Relaxed structures: I-42m Cu2ZnSiTe4(001) on C2/m Ga2O3(100)

1 cell of Cu2ZnSiTe4(001) on 2 of Ga2O3(100), with [100] along [001]; the film is strained by +2.1% and −2.4% in the plane and +0.3% along its normal. The learned potential PET-MAD placed the film on the substrate, for up to three pairs of terminations. DFT then relaxed up to 6 Å on each side of the interface, with the rest of the substrate held and the rest of the film rigid, and the same atoms of each slab alone.

The interface (8 Cu, 32 Ga, 48 O, 4 Si, 16 Te and 4 Zn atoms), relaxed in r2SCAN+rVV10:
112
Lattice="0 5.807 0 -6.0793 0 0 0 0 60.48" pbc="T T F"
O -4.562 1.219 7.328
O -1.522 1.219 7.328
O -4.56 4.522 7.347
O -1.52 4.522 7.347
Ga -3.042 5.777 7.605
Ga -0.002 5.777 7.605
Ga -4.56 2.866 8.206
Ga -1.52 2.866 8.206
O -3.04 2.854 9.268
O 0 2.854 9.268
O -3.04 5.8 9.496
O 0 5.8 9.496
Ga -4.559 5.769 10.511
Ga -1.52 5.769 10.511
Ga -3.042 2.958 11.217
Ga -0.002 2.958 11.217
O -4.561 1.573 11.421
O -1.521 1.573 11.421
O -4.561 4.153 11.352
O -1.522 4.153 11.352
O -3.04 2.749 13.24
O 0 2.749 13.24
O -3.04 0.141 13.328
O 0 0.141 13.328
Ga -4.559 1.353 13.408
Ga -1.52 1.353 13.408
Ga -3.04 4.341 14.216
Ga 0 4.341 14.216
O -4.559 1.485 15.339
O -1.52 1.485 15.339
O -4.559 4.299 15.255
O -1.52 4.299 15.255
Ga -3.04 1.442 16.377
Ga 0 1.442 16.377
Ga -4.559 4.431 17.185
Ga -1.52 4.431 17.185
O -3.04 5.643 17.265
O 0 5.643 17.265
O -3.04 3.035 17.353
O 0 3.035 17.353
O -4.559 4.206 19.182
O -1.52 4.206 19.182
O -4.559 1.599 19.27
O -1.52 1.599 19.27
Ga -3.04 2.811 19.35
Ga 0 2.811 19.35
Ga -4.559 5.799 20.157
Ga -1.52 5.799 20.157
O -3.04 5.756 21.196
O 0 5.756 21.196
O -3.04 2.943 21.28
O 0 2.943 21.28
Ga -4.559 2.9 22.319
Ga -1.52 2.9 22.319
Ga -3.04 0.081 23.126
Ga 0 0.081 23.126
O -4.559 1.293 23.206
O -1.52 1.293 23.206
O -4.559 4.492 23.294
O -1.52 4.492 23.294
O -6.076 5.668 25.121
O -3.045 5.665 25.114
O -6.077 3.079 25.198
O -3.044 3.082 25.192
Ga -4.561 4.281 25.303
Ga -1.52 4.277 25.299
Ga -3.053 1.466 26.037
Ga -6.069 1.467 26.055
O -1.529 1.43 27.044
O -4.553 1.433 27.087
O -1.525 4.389 27.24
O -4.557 4.389 27.253
Ga -3.037 4.345 28.291
Ga -0.006 4.394 28.298
Ga -1.504 1.483 28.925
Ga -4.585 1.484 29.008
O -0.018 2.743 29.136
O -3.03 0.171 29.227
O -0.015 0.222 29.176
O -3.027 2.708 29.184
Cu -2.87 0 31.348
Te -1.105 4.314 32.101
Te -4.547 1.602 32.156
Si -5.912 0.051 33.673
Zn -2.816 3.009 33.652
Te -1.295 1.469 35.215
Te -4.419 4.466 35.211
Cu -2.855 0.061 36.624
Cu -5.894 2.965 36.643
Te -4.321 1.556 38.064
Te -1.387 4.375 38.064
Zn -5.893 0.061 39.603
Si -2.854 2.965 39.603
Te -1.387 1.555 41.142
Te -4.321 4.374 41.143
Cu -2.854 0.062 42.582
Cu -5.895 2.965 42.564
Te -4.427 1.471 44.003
Te -1.281 4.459 44.003
Si -5.894 0.062 45.543
Zn -2.853 2.965 45.543
Te -1.281 1.47 47.082
Te -4.427 4.459 47.082
Cu -2.855 0.061 48.503
Cu -5.894 2.965 48.522
Te -4.347 1.556 49.946
Te -1.366 4.373 49.944
Si -2.855 2.96 51.471
Zn -5.891 0.052 51.555
Te -1.595 1.407 53.054
Cu -5.906 3.016 53.091
Te -4.072 4.545 53.054

The strained slab of I-42m Cu2ZnSiTe4(001) alone (8 Cu, 4 Si, 16 Te and 4 Zn atoms), relaxed in r2SCAN+rVV10:
32
Lattice="0 5.807 0 -6.0793 0 0 0 0 34.56" pbc="T T F"
Cu -2.863 0.057 6.709
Te -4.654 1.627 6.793
Te -1.065 4.301 6.793
Zn -2.86 2.965 8.311
Si -5.9 0.061 8.393
Te -1.311 1.468 9.921
Te -4.411 4.46 9.921
Cu -2.861 0.061 11.333
Cu -5.901 2.965 11.351
Te -4.328 1.555 12.773
Te -1.394 4.374 12.773
Zn -5.899 0.06 14.312
Si -2.86 2.964 14.312
Te -1.394 1.554 15.851
Te -4.327 4.373 15.852
Cu -2.861 0.061 17.291
Cu -5.901 2.964 17.272
Te -4.434 1.471 18.712
Te -1.288 4.459 18.712
Si -5.9 0.061 20.251
Zn -2.86 2.964 20.252
Te -1.288 1.47 21.791
Te -4.434 4.458 21.791
Cu -2.861 0.061 23.212
Cu -5.901 2.965 23.231
Te -4.354 1.555 24.655
Te -1.373 4.372 24.653
Si -2.861 2.959 26.18
Zn -5.898 0.052 26.264
Te -1.602 1.407 27.763
Cu -5.913 3.015 27.8
Te -4.078 4.545 27.763
